Relaxed surfaces of CaBaBe4N4 (P4/nbm)

Miller indices refer to the conventional cell with roughly a = 5.6 Å, c = 7.5 Å. A slab's termination, or an adsorbate's site, needn't be the most stable one. Unless it was free, the lattice is the bulk crystal's, which may come from another functional.

A (001) slab (4 Ba, 16 Be, 4 Ca and 16 N atoms), relaxed in r2SCAN:
40
Lattice="5.5922 0 0 0 5.5922 0 0 0 31.0021" pbc="T T F"
Ba 2.796 2.796 8.278
Be 3.552 0.667 10.011
N 1.889 0.971 10.026
N 4.622 1.889 10.026
Be 0.667 2.04 10.011
Be 4.925 3.552 10.011
N 0.971 3.703 10.026
N 3.703 4.622 10.026
Be 2.04 4.925 10.011
Ca 0 0 11.679
Ca 2.796 2.796 11.723
Be 2.085 0.708 13.348
Be 4.884 2.085 13.348
Be 0.708 3.507 13.348
Be 3.507 4.884 13.348
N 3.736 0.939 13.365
N 0.939 1.856 13.365
N 4.653 3.736 13.365
N 1.856 4.653 13.365
Ba 0 0 15.496
Ba 2.796 2.796 15.506
N 1.857 0.94 17.637
N 4.652 1.857 17.637
N 0.94 3.735 17.637
N 3.735 4.652 17.637
Be 3.505 0.711 17.655
Be 0.711 2.088 17.655
Be 4.881 3.505 17.655
Be 2.088 4.881 17.655
Ca 0 0 19.279
Ca 2.796 2.796 19.323
Be 2.129 0.756 20.991
N 3.767 0.907 20.976
N 0.907 1.826 20.976
Be 4.836 2.129 20.991
Be 0.756 3.463 20.991
N 4.685 3.767 20.976
N 1.826 4.685 20.976
Be 3.463 4.836 20.991
Ba 0 0 22.724

A (001) slab (4 Ba, 16 Be, 4 Ca and 16 N atoms), relaxed in r2SCAN with the first 12 atoms held:
40
Lattice="5.5922 0 0 0 5.5922 0 0 0 28.8683" pbc="T T F"
Ca 0 0 11.701
Ca 2.796 2.796 11.701
Be 2.086 0.71 13.35
N 3.735 0.939 13.367
N 0.939 1.857 13.367
Be 4.882 2.086 13.35
Be 0.71 3.506 13.35
N 4.653 3.735 13.367
N 1.857 4.653 13.367
Be 3.506 4.882 13.35
Ba 0 0 15.501
Ba 2.796 2.796 15.501
Ba 0 0 7.93
Ba 2.796 2.796 7.93
Be 3.503 0.707 9.946
N 1.849 0.947 9.895
N 4.645 1.849 9.895
Be 0.707 2.089 9.946
Be 4.885 3.503 9.946
N 0.947 3.743 9.895
N 3.743 4.645 9.895
Be 2.089 4.885 9.946
N 1.857 0.939 17.489
N 4.653 1.857 17.489
N 0.939 3.736 17.489
N 3.736 4.653 17.489
Be 3.508 0.712 17.578
Be 0.712 2.084 17.578
Be 4.88 3.508 17.578
Be 2.084 4.88 17.578
Ca 0 0 19.354
Ca 2.796 2.796 19.354
N 3.726 0.93 20.741
N 0.93 1.866 20.741
N 4.663 3.726 20.741
N 1.866 4.663 20.741
Be 2.075 0.721 20.954
Be 4.871 2.075 20.954
Be 0.721 3.517 20.954
Be 3.517 4.871 20.954
